Relaxed point defects in Bi4Sb3Br21 (R-3)

Each is one defect in a periodic cell, named by the atoms that it adds and removes. Nearby atoms may have rearranged, and its site needn't be the most stable one. Unless it was free, the lattice is the bulk crystal's, which may come from another functional.

Pb in place of one Bi atom (Bi7Br42PbSb6, charge -1), loosely relaxed in r2SCAN+rVV10:
56
Lattice="9.3913 5.4221 6.3441 -9.3913 5.4221 6.3441 0 -10.8442 6.3441" pbc="T T T"
Bi 0.013 0.009 3.206
Br 0.908 -4.639 4.794
Br -1.725 -1.545 4.841
Br 2.232 -0.773 4.808
Br -4.353 1.635 4.849
Br 3.624 3.074 4.82
Br -0.403 2.255 4.855
Br -6.122 -0.075 7.843
Br -9.004 3.08 7.839
Br -4.926 3.929 7.827
Br 2.974 5.179 7.823
Br 1.829 -9.296 7.893
Br -0.839 -6.138 7.915
Br 3.093 -5.28 7.888
Br -3.623 -2.978 7.895
Br 0.589 -2.332 7.913
Br 4.402 -1.682 7.905
Br -2.284 0.658 7.929
Br 1.799 1.542 7.924
Br 5.836 2.294 7.858
Br -0.778 4.595 7.902
Br 7.187 6.25 7.867
Sb 2.73 -3.035 9.441
Sb -3.998 -0.845 9.428
Sb 1.282 3.91 9.43
Bi -2.684 -7.727 9.489
Bi 5.355 -6.167 9.549
Bi 8.025 1.553 9.478
Bi -5.346 6.163 9.467
Pb 2.682 7.749 9.507
Sb -1.265 -3.891 9.593
Bi -8.035 -1.54 9.553
Sb 3.987 0.851 9.581
Sb -2.725 3.014 9.615
Br -1.794 -1.642 11.125
Br 2.338 -0.679 11.141
Br -4.444 1.648 11.108
Br 3.65 2.977 11.118
Br 0.889 6.033 11.148
Br -7.251 -6.133 11.178
Br -3.001 -5.327 11.153
Br 0.75 -4.593 11.164
Br 4.89 -3.919 11.197
Br 8.99 -3.009 11.174
Br -5.844 -2.289 11.162
Br 6.179 0.088 11.162
Br -0.664 2.304 11.165
Br -3.127 5.266 11.16
Br -1.84 9.338 11.158
Br 0.352 -2.172 14.128
Br -3.613 -3.094 14.209
Br 4.654 -1.493 14.164
Br -2.289 0.775 14.22
Br 1.717 1.58 14.179
Br -0.91 4.666 14.232
Bi 0.013 -0.009 15.825

Pb in place of one Bi atom (Bi7Br42PbSb6, charge +1), loosely relaxed in r2SCAN+rVV10:
56
Lattice="9.3913 5.4221 6.3441 -9.3913 5.4221 6.3441 0 -10.8442 6.3441" pbc="T T T"
Bi -0.019 0.055 3.204
Br 0.92 -4.597 4.811
Br -1.764 -1.518 4.8
Br -4.405 1.669 4.798
Br -0.417 2.305 4.808
Br 3.587 3.058 4.811
Br 2.198 -0.662 4.894
Br 5.834 2.167 7.843
Br -8.995 3.067 7.836
Br 1.866 -9.363 7.854
Br -0.894 -6.055 7.878
Br 3.109 -5.249 7.867
Br -3.654 -2.945 7.863
Br 0.564 -2.303 7.921
Br -6.164 -0.067 7.858
Br -2.366 0.738 7.882
Br 1.568 1.633 7.949
Br -4.823 3.804 7.901
Br -0.587 4.561 7.933
Br 2.982 4.941 7.912
Br 7.18 6.288 7.863
Br 4.469 -1.608 7.975
Sb -4.028 -0.841 9.425
Pb 2.713 7.811 9.364
Bi -2.696 -7.688 9.491
Bi 5.375 -6.15 9.544
Sb 2.652 -3.106 9.491
Sb 4.063 0.642 9.536
Bi 8.098 1.581 9.458
Sb -2.847 3.048 9.533
Sb 1.321 3.729 9.475
Bi -5.371 6.236 9.541
Sb -1.308 -3.84 9.56
Bi -8.025 -1.543 9.605
Br -0.232 2.341 11.041
Br 0.763 -4.548 11.136
Br -1.809 -1.573 11.109
Br 3.342 3.05 11.05
Br -3.118 5.278 11.149
Br 0.978 5.743 11.051
Br -7.239 -6.275 11.182
Br -2.937 -5.317 11.209
Br 9.005 -3.013 11.227
Br -5.792 -2.267 11.188
Br 2.363 -0.731 11.169
Br 6.052 0.127 11.183
Br -4.38 1.704 11.154
Br -1.869 9.348 11.188
Br 4.736 -4.003 11.301
Br 0.304 -2.134 14.133
Br -3.608 -3.089 14.249
Br 4.594 -1.406 14.19
Br -0.865 4.666 14.243
Br -2.281 0.849 14.277
Br 1.755 1.563 14.263
Bi 0.006 0.007 15.875

Pb in place of one Bi atom (Bi7Br42PbSb6, atomic moments summing to 0.8 μB), loosely relaxed in r2SCAN+rVV10:
56
Lattice="9.3913 5.4221 6.3441 -9.3913 5.4221 6.3441 0 -10.8442 6.3441" pbc="T T T"
Bi 0.01 0.024 3.185
Br 0.893 -4.612 4.791
Br -1.748 -1.523 4.803
Br 2.224 -0.736 4.826
Br -4.365 1.627 4.815
Br -0.389 2.272 4.81
Br 3.608 3.044 4.796
Br -9.028 3.059 7.808
Br 2.982 5.056 7.831
Br 7.197 6.285 7.849
Br 1.88 -9.359 7.852
Br -0.883 -6.093 7.887
Br 3.082 -5.254 7.882
Br -3.648 -2.968 7.884
Br 0.558 -2.309 7.928
Br 4.395 -1.626 7.949
Br -6.133 -0.054 7.858
Br -2.319 0.689 7.908
Br 5.812 2.248 7.852
Br -4.816 3.864 7.869
Br -0.711 4.584 7.883
Br 1.631 1.574 7.954
Sb -4.014 -0.842 9.422
Sb 1.277 3.825 9.397
Bi -2.688 -7.706 9.486
Bi 5.356 -6.158 9.546
Sb 2.695 -3.049 9.457
Bi 8.041 1.572 9.453
Bi -5.327 6.171 9.488
Pb 2.693 7.741 9.456
Sb -1.289 -3.866 9.594
Bi -8.036 -1.536 9.576
Sb 4.003 0.79 9.602
Sb -2.739 3.02 9.601
Br 0.757 -4.573 11.141
Br -1.791 -1.62 11.125
Br -4.376 1.679 11.149
Br -0.454 2.328 11.108
Br 3.503 3.017 11.086
Br 0.923 5.862 11.115
Br -7.25 -6.235 11.192
Br -2.964 -5.328 11.199
Br 4.805 -3.952 11.243
Br 9.02 -3.016 11.216
Br -5.826 -2.259 11.18
Br 2.347 -0.689 11.174
Br 6.09 0.111 11.167
Br -3.091 5.263 11.163
Br -1.868 9.354 11.182
Br 0.331 -2.163 14.133
Br -3.594 -3.09 14.229
Br 4.621 -1.461 14.19
Br 1.743 1.568 14.232
Br -2.279 0.819 14.261
Br -0.912 4.655 14.25
Bi 0.015 -0.01 15.853
